Relaxed structures from a DFT study of these cases:
- MoCl5 adsorbed on a full inhibitor layer of ethanol (bound by EtOH → C2H5O* + ½ H2; 4.2 per nm²) on bare Pt(111)
- the reaction MoCl5 → MoCl4* + Cl* at a full inhibitor layer of ethanol (bound by EtOH → C2H5O* + ½ H2; 4.2 per nm²) on bare Pt(111)
- the reaction [C2H4O]H* + MoCl5 → [C2H4O]MoCl4* + HCl at a full inhibitor layer of ethanol (bound by EtOH → C2H5O* + ½ H2; 4.2 per nm²) on bare Pt(111)
- MoCl5 adsorbed on a full inhibitor layer of ethanol (bound by EtOH → C2H5O* + ½ H2; 4.2 per nm²), less one molecule per cell, on bare Pt(111)
- the reaction MoCl5 → MoCl4* + Cl* at a full inhibitor layer of ethanol (bound by EtOH → C2H5O* + ½ H2; 4.2 per nm²), less one molecule per cell, on bare Pt(111)

They can include metastable forms and reference structures, such as a clean host or a free molecule. Learned potentials proposed many of the starting structures, and made any amorphous part.

A slab (C12Cl5H30MoO6Pt100, net moment 1.3 μB), relaxed in r2SCAN+rVV10 with the first 50 atoms held:
154
Lattice="13.878 0 0 -6.939 12.0187 0 0 0 25" pbc="T T F"
Pt 0 1.602 6
Pt 2.776 1.602 6
Pt 5.551 1.602 6
Pt 8.327 1.602 6
Pt 11.102 1.602 6
Pt -1.388 4.006 6
Pt 1.388 4.006 6
Pt 4.163 4.006 6
Pt 6.939 4.006 6
Pt 9.715 4.006 6
Pt -2.776 6.41 6
Pt 0 6.41 6
Pt 2.776 6.41 6
Pt 5.551 6.41 6
Pt 8.327 6.41 6
Pt -4.163 8.814 6
Pt -1.388 8.814 6
Pt 1.388 8.814 6
Pt 4.163 8.814 6
Pt 6.939 8.814 6
Pt -5.551 11.217 6
Pt -2.776 11.217 6
Pt 0 11.217 6
Pt 2.776 11.217 6
Pt 5.551 11.217 6
Pt 1.388 0.801 8.266
Pt 4.163 0.801 8.266
Pt 6.939 0.801 8.266
Pt 9.715 0.801 8.266
Pt 12.49 0.801 8.266
Pt 0 3.205 8.266
Pt 2.776 3.205 8.266
Pt 5.551 3.205 8.266
Pt 8.327 3.205 8.266
Pt 11.102 3.205 8.266
Pt -1.388 5.609 8.266
Pt 1.388 5.609 8.266
Pt 4.163 5.609 8.266
Pt 6.939 5.609 8.266
Pt 9.715 5.609 8.266
Pt -2.776 8.012 8.266
Pt 0 8.012 8.266
Pt 2.776 8.012 8.266
Pt 5.551 8.012 8.266
Pt 8.327 8.012 8.266
Pt -4.163 10.416 8.266
Pt -1.388 10.416 8.266
Pt 1.388 10.416 8.266
Pt 4.163 10.416 8.266
Pt 6.939 10.416 8.266
Pt 0.003 0.003 10.519
Pt 5.56 0.017 10.52
Pt -1.352 2.392 10.512
Pt 1.382 2.375 10.525
Pt 4.18 2.384 10.529
Pt 6.919 2.406 10.519
Pt 9.723 2.414 10.501
Pt -0.002 4.823 10.501
Pt 2.784 4.787 10.488
Pt 5.569 4.832 10.529
Pt 8.344 4.788 10.542
Pt 11.097 4.795 10.522
Pt 1.383 7.198 10.504
Pt 4.188 7.195 10.532
Pt 9.7 7.19 10.496
Pt -2.762 9.592 10.524
Pt -0.013 9.601 10.53
Pt 2.792 9.611 10.529
Pt 5.574 9.582 10.542
Pt 8.308 9.58 10.516
Pt -4.156 11.997 10.479
Pt 1.402 12.003 10.506
Pt 4.168 11.997 10.499
Pt -1.387 7.233 10.57
Pt 6.92 7.207 10.606
Pt 8.327 1.615 12.73
Pt 11.131 1.596 12.72
Pt 1.401 3.961 12.748
Pt 2.763 6.393 12.748
Pt -5.527 11.203 12.737
Pt -0.004 11.196 12.749
Pt 2.775 1.571 12.774
Pt 4.166 3.943 12.751
Pt -1.388 3.981 12.752
Pt 6.943 3.996 12.788
Pt -2.802 6.389 12.776
Pt -0.024 6.386 12.838
Pt 8.302 6.391 12.79
Pt -4.163 8.778 12.759
Pt 1.397 8.786 12.772
Pt 4.175 8.762 12.801
Pt -2.794 11.203 12.752
Pt 2.794 11.202 12.849
Pt 5.576 11.176 12.75
Pt -0.007 1.574 13.01
Pt 5.576 1.563 13.008
Pt 9.726 3.972 13.004
Pt -1.393 8.831 13.043
Pt 5.503 6.33 13.062
Pt 6.936 8.813 13.057
H 8.059 9.981 15.021
C -0.145 1.368 15.095
C 5.798 1.434 15.092
C 9.931 3.691 15.089
H 8.656 7.787 15.117
C 7.308 9.179 15.071
C -1.404 9.266 15.066
H -1.479 10.355 15.091
H 0.258 0.355 15.218
H 10.999 3.469 15.166
H 3.175 5.361 15.171
C 5.188 6.149 15.155
Cl 2.822 11.506 15.207
H 7.542 0.568 15.274
H 11.929 0.638 15.264
H 9.642 1.783 15.326
H 6.295 2.386 15.312
H 4.462 4.128 15.254
Cl -0.262 5.939 15.347
H 4.849 7.175 15.324
H 0.558 9.482 15.259
O 6.607 0.358 15.436
H -3.464 9.011 15.427
H 4.004 0.319 15.516
O 12.414 1.442 15.52
H 3.793 2.074 15.525
H 1.688 2.417 15.467
O 9.165 2.616 15.501
H 10.072 5.787 15.48
H 5.68 10.508 15.465
C 4.165 5.134 15.572
H 0.232 3.401 15.678
H 8.446 5.091 15.726
H 6.942 6.678 15.74
O 7.897 8.042 15.673
O -0.143 8.954 15.687
C 4.475 1.268 15.787
C 0.658 2.409 15.819
C 9.515 4.92 15.838
O 6.374 5.87 15.761
H -2.522 7.548 15.778
C -2.524 8.637 15.839
H 5.348 8.854 15.946
C 6.129 9.611 15.894
Cl 2.612 8.215 16.338
H 4.101 5.136 16.666
H 4.641 1.279 16.871
H 0.648 2.185 16.893
H 9.732 4.771 16.903
H -2.464 8.934 16.89
H 6.46 9.83 16.916
Mo 0.648 7.29 16.95
Cl 1.502 5.538 18.149
Cl -0.497 8.209 18.664

A slab (C12H30O6Pt100), relaxed in r2SCAN+rVV10 with the first 50 atoms held:
148
Lattice="13.878 0 0 -6.939 12.0187 0 0 0 25" pbc="T T F"
Pt 0 1.602 6
Pt 2.776 1.602 6
Pt 5.551 1.602 6
Pt 8.327 1.602 6
Pt 11.102 1.602 6
Pt -1.388 4.006 6
Pt 1.388 4.006 6
Pt 4.163 4.006 6
Pt 6.939 4.006 6
Pt 9.715 4.006 6
Pt -2.776 6.41 6
Pt 0 6.41 6
Pt 2.776 6.41 6
Pt 5.551 6.41 6
Pt 8.327 6.41 6
Pt -4.163 8.814 6
Pt -1.388 8.814 6
Pt 1.388 8.814 6
Pt 4.163 8.814 6
Pt 6.939 8.814 6
Pt -5.551 11.217 6
Pt -2.776 11.217 6
Pt 0 11.217 6
Pt 2.776 11.217 6
Pt 5.551 11.217 6
Pt 1.388 0.801 8.266
Pt 4.163 0.801 8.266
Pt 6.939 0.801 8.266
Pt 9.715 0.801 8.266
Pt 12.49 0.801 8.266
Pt 0 3.205 8.266
Pt 2.776 3.205 8.266
Pt 5.551 3.205 8.266
Pt 8.327 3.205 8.266
Pt 11.102 3.205 8.266
Pt -1.388 5.609 8.266
Pt 1.388 5.609 8.266
Pt 4.163 5.609 8.266
Pt 6.939 5.609 8.266
Pt 9.715 5.609 8.266
Pt -2.776 8.012 8.266
Pt 0 8.012 8.266
Pt 2.776 8.012 8.266
Pt 5.551 8.012 8.266
Pt 8.327 8.012 8.266
Pt -4.163 10.416 8.266
Pt -1.388 10.416 8.266
Pt 1.388 10.416 8.266
Pt 4.163 10.416 8.266
Pt 6.939 10.416 8.266
Pt -0.001 0.008 10.533
Pt 5.56 0.023 10.542
Pt -1.361 2.395 10.524
Pt 1.386 2.375 10.526
Pt 4.18 2.389 10.527
Pt 6.917 2.41 10.531
Pt 9.715 2.415 10.511
Pt -0.009 4.812 10.489
Pt 2.782 4.796 10.486
Pt 5.567 4.84 10.535
Pt 8.337 4.79 10.548
Pt 11.086 4.793 10.529
Pt -1.409 7.231 10.535
Pt 1.381 7.21 10.491
Pt 4.19 7.202 10.543
Pt 9.692 7.19 10.505
Pt -2.767 9.603 10.529
Pt -0.02 9.609 10.53
Pt 2.789 9.595 10.494
Pt 5.573 9.592 10.548
Pt 8.305 9.587 10.52
Pt -4.151 11.998 10.491
Pt 1.389 12.01 10.489
Pt 4.169 12.005 10.489
Pt 6.915 7.214 10.615
Pt 8.327 1.588 12.746
Pt 11.107 1.579 12.738
Pt 1.388 3.989 12.747
Pt 2.735 6.417 12.744
Pt -5.531 11.218 12.74
Pt 2.776 1.587 12.78
Pt -1.399 4.005 12.763
Pt 4.159 3.963 12.75
Pt 6.931 4.007 12.793
Pt -2.795 6.391 12.793
Pt -0.023 6.394 12.763
Pt 8.291 6.402 12.797
Pt -4.162 8.784 12.756
Pt 1.392 8.814 12.782
Pt 4.15 8.811 12.803
Pt -2.775 11.2 12.776
Pt 0.004 11.206 12.775
Pt 2.773 11.207 12.776
Pt 5.541 11.197 12.779
Pt -0.009 1.608 12.989
Pt 5.568 1.586 13.026
Pt 9.711 3.975 13.014
Pt -1.39 8.803 12.996
Pt 5.468 6.362 13.086
Pt 6.925 8.836 13.062
H 12.133 0.495 15.031
H 8.103 9.956 15.022
C -0.133 1.549 15.067
C 5.715 1.652 15.128
C 9.87 3.699 15.081
H 8.633 7.758 15.099
H 0.501 7.949 15.14
C -1.195 8.849 15.08
C 7.327 9.18 15.075
H 10.056 1.778 15.153
H 10.953 3.752 15.231
H 2.974 5.696 15.172
C 5.054 6.282 15.16
H -0.696 9.819 15.202
H 0.498 0.674 15.279
H 5.776 2.735 15.289
H 4.106 4.335 15.296
H 4.785 7.337 15.289
H 7.636 1.579 15.415
H -3.207 9.52 15.445
O 12.424 1.312 15.476
H 3.59 1.494 15.451
O 9.402 2.43 15.457
H 1.402 2.991 15.475
H -0.238 3.661 15.489
O -0.388 7.806 15.507
H 5.812 10.604 15.532
H -2.476 11.972 15.543
O 6.856 1.01 15.56
H 8.044 4.683 15.647
C 3.931 5.376 15.593
H 9.479 5.727 15.601
H -2.949 7.773 15.663
O 7.882 8.019 15.664
C 4.516 1.019 15.782
C 0.366 2.789 15.754
O 6.193 5.937 15.829
H 6.841 6.677 15.764
C -2.509 8.762 15.805
C 9.112 4.733 15.855
H 5.34 8.96 15.938
C 6.18 9.655 15.921
H 3.869 5.409 16.687
H 0.309 2.646 16.84
H 4.612 1.127 16.869
H 9.266 4.561 16.927
H -2.338 8.914 16.877
H 6.528 9.8 16.95
